Relaxed structures: amorphous Co53Ga19Ni18B10

A learned potential made each cell by melting and quenching, and DFT then relaxed it at 0 K.

A cell of the glass, with its volume free (10 B, 53 Co, 19 Ga and 18 Ni atoms), relaxed in r2SCAN:
100
Lattice="10.3185 0 0 0 10.3185 0 0 0 10.3185" pbc="T T T"
Ga 5.901 3.134 0.015
Co 6.913 7.019 0.149
Co 4.946 5.876 0.245
Co 10.021 1.993 0.28
Ni 1.283 8.241 0.281
Co 2.287 2.043 0.411
Co 7.587 4.716 0.471
Co 5.873 0.385 0.643
Ga 3.212 4.334 0.617
Ni 3.008 9.913 0.583
B 9.174 3.727 1.082
Ni 0.849 4.152 1.097
Co 0.796 0.236 1.233
Ga 3.326 7.398 1.424
Ni 7.555 2.497 1.599
B 6.564 5.804 1.696
Ni 9.65 8.693 1.704
Co 8.613 0.398 1.765
Ga 4.45 2.018 1.966
Ga 0.625 6.533 1.995
Ga 7.067 8.676 1.997
Ni 8.437 6.607 2.063
Co 5.214 4.434 2.266
Co 4.418 9.464 2.353
Co 9.871 2.397 2.537
Co 2.535 0.729 2.638
Co 5.426 7.013 2.692
Co 1.72 8.795 2.665
Co 6.47 0.599 2.897
Ga 1.883 2.969 2.931
Ni 2.622 5.269 2.862
Ga 7.839 4.456 2.98
Co 10.268 4.666 3.387
Co 0.176 0.182 3.529
B 4.348 5.648 3.668
Co 9.852 7.762 3.874
Co 8.31 1.582 3.998
Co 3.399 7.716 4.04
Co 5.771 9.044 4.127
Co 4.441 0.894 4.248
Ga 6.176 2.69 4.195
B 2.997 9.789 4.193
Co 7.533 7.119 4.325
Co 3.886 3.366 4.353
Ga 8.276 9.587 4.414
Co 5.999 5.079 4.613
Co 1.436 6.558 4.621
Ni 2.146 1.417 4.921
Co 10.228 2.601 4.941
Co 1.578 4.158 5.093
Ni 1.345 8.911 5.051
Ni 8.13 3.908 5.242
Co 5.246 7.153 5.291
Ga 9.55 5.818 5.419
Co 3.542 5.508 5.466
Co 6.275 0.534 5.729
Co 10.07 0.411 5.908
Ni 4.216 9.394 5.908
Co 9.315 8.222 6.246
Co 6.807 8.561 6.201
Ga 8.123 1.851 6.401
Co 7.332 5.991 6.456
Co 5.656 3.683 6.58
B 5.35 5.682 6.647
Ni 2.852 7.588 6.625
Co 4.222 1.494 6.69
Co 3.113 3.467 6.664
Ga 2.074 10.213 6.786
Co 1.311 2.198 7.036
Co 10.081 3.964 6.997
Ga 1.512 5.757 7.102
B 10.17 9.908 7.739
Ni 8.098 10.069 7.674
Ni 5.079 7.461 7.755
Co 3.863 5.331 7.889
Co 9.511 6.24 7.851
Ga 7.808 3.836 7.972
Ni 6.289 1.815 8.136
Ga 5.735 9.809 8.09
Ni 9.633 1.597 8.181
Co 7.47 7.578 8.25
Co 0.904 8.193 8.174
B 9.243 8.449 8.299
B 2.631 2.166 8.627
Co 6.141 5.395 8.625
Co 4.335 3.26 8.663
Ga 3.233 9.004 8.669
Co 1.948 4.092 8.884
Co 1.459 0.471 9.048
B 0.851 2.519 9.058
Ni 4.107 0.908 9.236
B 8.118 5.779 9.233
Ni 9.677 4.19 9.449
Co 3.139 6.807 9.363
Ga 0.899 6.028 9.722
Ga 7.899 1.296 9.788
Co 9.747 9.835 9.771
Co 9.263 7.375 10.038
Co 7.512 9.223 10.01
Co 5.096 8.508 10.296

A cell of the glass, with its volume free (10 B, 53 Co, 19 Ga and 18 Ni atoms), relaxed in r2SCAN:
100
Lattice="10.3084 0 0 0 10.3084 0 0 0 10.3084" pbc="T T T"
Co 5.263 0.801 0.149
Co 6.811 4.794 0.128
Ni 0.863 5.311 0.079
Co 2.935 9.927 0.082
Ga 2.722 7.234 0.205
Co 3.117 2.05 0.438
B 1.374 0.77 0.528
Co 4.95 8.588 0.452
Co 5.021 6.178 0.627
Co 3.185 4.644 0.677
Co 7.075 7.474 0.673
B 9.255 2.307 0.94
Co 0.933 2.717 0.996
Co 8.963 9.018 0.999
Co 9.288 4.396 1.346
Co 7.825 0.986 1.384
Co 1.09 8.794 1.464
B 4.257 10.144 1.687
Co 9.791 6.85 1.78
Co 10.258 0.523 1.934
Ga 7.201 3.159 1.947
Ni 6.213 9.784 2.136
Co 3.266 8.491 2.24
Ni 5.219 4.382 2.293
Co 7.43 5.748 2.277
Co 2.423 0.572 2.408
Ga 4.769 1.951 2.378
Ga 1.139 4.904 2.422
Co 3.414 6.064 2.553
Co 5.558 7.399 2.628
Ni 2.871 3.323 2.654
Co 9.467 2.538 2.902
Co 7.785 8.07 2.876
B 1.235 2.182 3.01
B 1.587 9.28 3.443
Ga 8.39 0.11 3.522
Co 1.447 7.124 3.521
Co 10.013 8.727 3.536
Co 9.359 4.939 3.695
B 9.204 6.929 3.776
Co 4.521 10.266 3.847
Co 6.58 1.63 3.927
Co 0.639 0.769 4.247
Ga 7.132 4.136 4.34
Ni 5.144 5.653 4.35
Ga 3.858 7.72 4.39
Co 2.918 1.82 4.531
B 2.661 10.166 4.526
Ni 0.883 3.394 4.586
Ga 2.926 4.701 4.62
Co 6.262 8.866 4.591
Co 4.87 3.183 4.716
Ni 7.448 6.501 4.673
Ga 9.068 2.287 5.15
Ni 10.214 6.685 5.449
Co 8.525 8.585 5.492
Co 1.364 8.99 5.472
Ga 7.197 0.388 5.946
Co 4.818 1.183 6.055
Ni 9.096 4.48 6.108
Co 5.569 7.154 6.161
Ni 3.999 9.143 6.231
Ni 7.035 2.716 6.293
Ga 10.168 0.278 6.429
Ni 1.422 5.034 6.389
Ni 6.412 5.014 6.436
Ga 2.394 7.178 6.477
Ni 2.915 3.013 6.632
Ga 2.437 0.595 6.719
Ni 3.987 5.358 6.667
Ga 0.574 2.97 7.038
Co 8.094 6.652 6.951
Ga 10.207 8.184 7.349
Co 6.449 8.839 7.351
Ga 5.166 3.316 7.555
Co 8.84 1.997 7.678
Co 8.42 10.089 7.896
Co 6.211 1.077 8.102
Ga 10.145 5.585 8.078
Ni 7.868 4.316 8.255
Co 4.317 7.412 8.288
Co 2.267 8.896 8.294
Ni 2.237 6.078 8.531
Co 3.827 1.538 8.585
Co 6.441 6.285 8.592
Co 4.642 9.7 8.605
Co 1.417 1.418 8.828
Co 8.237 7.906 8.919
Ga 2.254 3.706 8.978
Ni 4.426 5.032 8.98
B 6.113 8.168 9.219
B 9.576 9.312 9.317
Co 9.772 3.398 9.456
Ga 7.472 2.31 9.671
Co 0.379 7.658 9.725
B 0.873 9.751 9.802
Co 9.657 0.879 9.891
Co 7.155 9.85 9.884
Co 8.774 5.984 10.044
Co 5.15 3.156 10.283

A cell of the glass, with its volume free (10 B, 53 Co, 19 Ga and 18 Ni atoms), relaxed in r2SCAN:
100
Lattice="10.3103 0 0 0 10.3103 0 0 0 10.3103" pbc="T T T"
Ni 8.485 1.23 0.049
Ga 0.171 5.885 0.114
Ga 2.007 8.2 0.081
Ni 6.827 3.012 0.176
Ga 5.926 5.477 0.199
Co 6.129 0.516 0.487
Ni 9.623 3.591 0.528
Co 2.611 2.596 0.727
Co 2.753 5.499 0.708
Co 8.025 9.29 0.677
Ga 0.424 1.309 0.927
Co 3.55 0.374 1.242
Ni 7.747 6.833 1.214
B 4.849 1.86 1.317
Co 4.63 3.832 1.263
Co 5.782 8.385 1.41
Co 9.829 8.148 1.53
Ni 3.493 8.251 1.867
B 7.505 0.546 2.044
Ga 7.738 4.433 1.961
Co 1.369 9.48 2.168
Co 9.804 5.848 2.286
Ga 4.557 6.235 2.319
Ni 8.845 2.036 2.41
Ga 1.607 6.823 2.39
Co 6.42 2.308 2.463
Co 5.583 0.103 2.902
Co 1.523 1.534 2.934
Ga 2.778 4.243 2.869
Co 7.517 8.864 2.913
Ga 0.021 3.764 2.991
Ni 3.877 2.164 3.058
B 8.584 7.179 3.077
Ga 9.569 10.124 3.087
Co 6.681 6.557 3.427
Ni 5.515 4.362 3.558
Ga 3.335 10.077 3.58
Co 10.305 7.928 3.974
Co 4.997 8.21 3.996
Co 2.469 7.924 4.246
Co 7.515 0.763 4.275
Co 7.717 3.448 4.287
Ni 8.853 5.644 4.414
Co 1.338 5.523 4.477
B 6.577 9.296 4.622
Ni 5.518 2.246 4.706
Co 1.504 3.034 4.69
Co 3.889 5.929 4.696
Co 1.159 10.265 4.72
Ga 9.639 1.743 4.871
B 6.971 5.254 4.885
Co 8.034 7.963 5.057
Co 3.594 3.7 5.237
Co 5.163 0.094 5.476
Ga 2.989 1.36 5.729
Co 6.049 6.845 5.822
B 4.11 7.526 5.838
B 1.067 8.534 5.771
Ga 10.018 4.269 5.998
Co 3.21 9.264 6.001
Ni 5.631 4.454 6.089
Ni 10.068 6.856 6.113
Co 9.577 9.45 6.137
Ga 7.15 2.459 6.378
Co 2.14 6.922 6.353
Co 7.063 9.743 6.631
Co 0.851 2.201 6.7
Ni 7.907 5.015 6.721
Co 2.009 4.518 6.915
Co 4.877 2.235 7.036
Ni 8.88 1.24 7.167
B 3.94 3.924 7.28
Co 4.024 5.97 7.267
Co 1.475 10.234 7.343
Ga 8.041 7.424 7.415
Ni 5.144 8.332 7.511
Co 4.185 0.237 7.905
Co 2.715 2.287 8.148
Ni 10.047 5.433 8.11
Co 6.105 6.063 8.15
Ga 0.447 7.964 8.066
B 9.973 10.262 8.097
Co 2.897 8.423 8.178
Co 6.001 3.756 8.405
Co 6.678 1.309 8.521
Ga 8.623 3.19 8.626
Ni 2.01 6.198 8.749
Co 8.147 9.688 8.691
B 6.024 9.756 8.728
Ni 0.296 1.667 8.961
Ga 1.285 3.87 9.274
Co 3.807 4.351 9.253
Co 8.005 5.43 9.391
Co 2.386 0.386 9.576
Co 4.617 2.009 9.594
Co 4.196 6.941 9.588
Co 9.012 7.593 9.642
Co 6.596 7.923 9.551
Co 4.428 9.242 9.914
Co 0.061 9.61 9.925

A cell of the glass, with its volume free (10 B, 53 Co, 19 Ga and 18 Ni atoms), relaxed in r2SCAN:
100
Lattice="10.3256 0 0 0 10.3256 0 0 0 10.3256" pbc="T T T"
Co 8.866 9.509 0.038
Ni 3.311 0.061 0.08
B 7.288 0.784 0.073
Co 1.067 9.201 0.304
Ni 5 3.913 0.52
Co 7.158 2.788 0.575
Co 1.694 6.726 0.575
Ni 8.178 5.337 0.755
Co 6.459 7.178 0.859
B 10.278 0.454 1.046
Co 1.409 1.782 0.971
Co 9.68 7.364 0.98
Co 9.367 3.164 1.328
Ga 4.747 8.935 1.323
Co 2.517 4.278 1.406
Ga 4.153 6.14 1.384
Ga 3.859 2.05 1.461
Co 0.225 5.174 1.522
Co 8.461 0.924 1.647
Co 6.024 0.856 1.762
B 0.949 3.302 2.072
B 1.144 7.967 2.059
Ga 7.359 9.031 2.104
B 5.808 3.016 2.17
Co 6.458 4.985 2.245
Co 9.824 9.282 2.443
Co 1.665 10.201 2.382
Co 3.881 0.167 2.811
Co 8.009 6.835 2.864
Co 10.27 1.725 3.024
Co 2.302 6.192 3.09
Ni 7.485 2.477 3.157
Co 4.244 4.419 3.173
Co 5.558 7.227 3.151
Co 2.366 2.378 3.288
Co 10.296 6.62 3.281
Ga 8.537 4.568 3.445
Ni 4.977 2.018 3.81
B 6.089 3.753 3.846
Co 0.493 4.243 3.767
Ga 3.651 8.372 3.84
Co 8.193 0.259 3.896
Co 5.874 9.914 3.985
Co 1.348 8.431 4.057
Co 2.465 0.316 4.606
Co 6.414 5.704 4.634
Co 0.183 0.19 4.687
Co 7.153 8.142 4.734
Ga 9.392 8.38 4.662
Ga 2.534 4.241 4.939
Co 3.92 6.141 5
Ni 9.023 2.457 5.081
Ni 1.066 2.313 5.28
Ni 8.889 6.168 5.33
Co 6.771 1.403 5.404
Co 5.06 3.761 5.526
Ni 1.258 6.366 5.504
Co 4.478 0.02 5.77
Co 3.421 2.106 5.831
Co 5.165 7.88 5.885
Co 2.835 8.592 6.1
Co 8.754 0.002 6.196
Ga 7.387 3.712 6.306
Ga 10.251 4.328 6.271
B 7.097 6.837 6.335
Co 0.471 8.651 6.524
Co 1.497 0.384 6.715
Co 6.585 9.624 6.688
Co 5.683 5.569 6.95
B 10.132 6.564 7.095
Co 8.526 8.053 7.082
Co 5.415 1.823 7.163
Ga 9.872 1.91 7.337
Ga 3.638 4.386 7.342
B 1.63 7.261 7.327
Ni 3.638 6.817 7.537
Ni 1.759 2.942 7.571
Ni 8.239 5.612 7.615
Ni 3.376 0.96 7.963
Co 1.332 5.384 7.961
Co 6.211 7.632 8.107
Ga 7.507 0.947 8.227
Ga 4.619 9.413 8.257
Ni 9.881 9.94 8.315
Co 2.18 9.009 8.436
Co 6.071 3.605 8.482
Ni 0.214 7.672 8.843
B 2.241 6.978 9.017
Ga 1.326 0.988 9.139
Ga 8.503 3.764 9.137
Ga 3.389 2.806 9.431
Ga 5.625 5.753 9.429
Ga 8.151 7.306 9.425
Ni 5.44 1.386 9.617
Ni 3.186 5.232 9.558
Co 10.011 5.548 9.582
Co 9.32 1.605 9.819
Co 0.913 3.664 9.833
Ni 4.027 7.675 9.826
Co 6.458 9.321 9.892
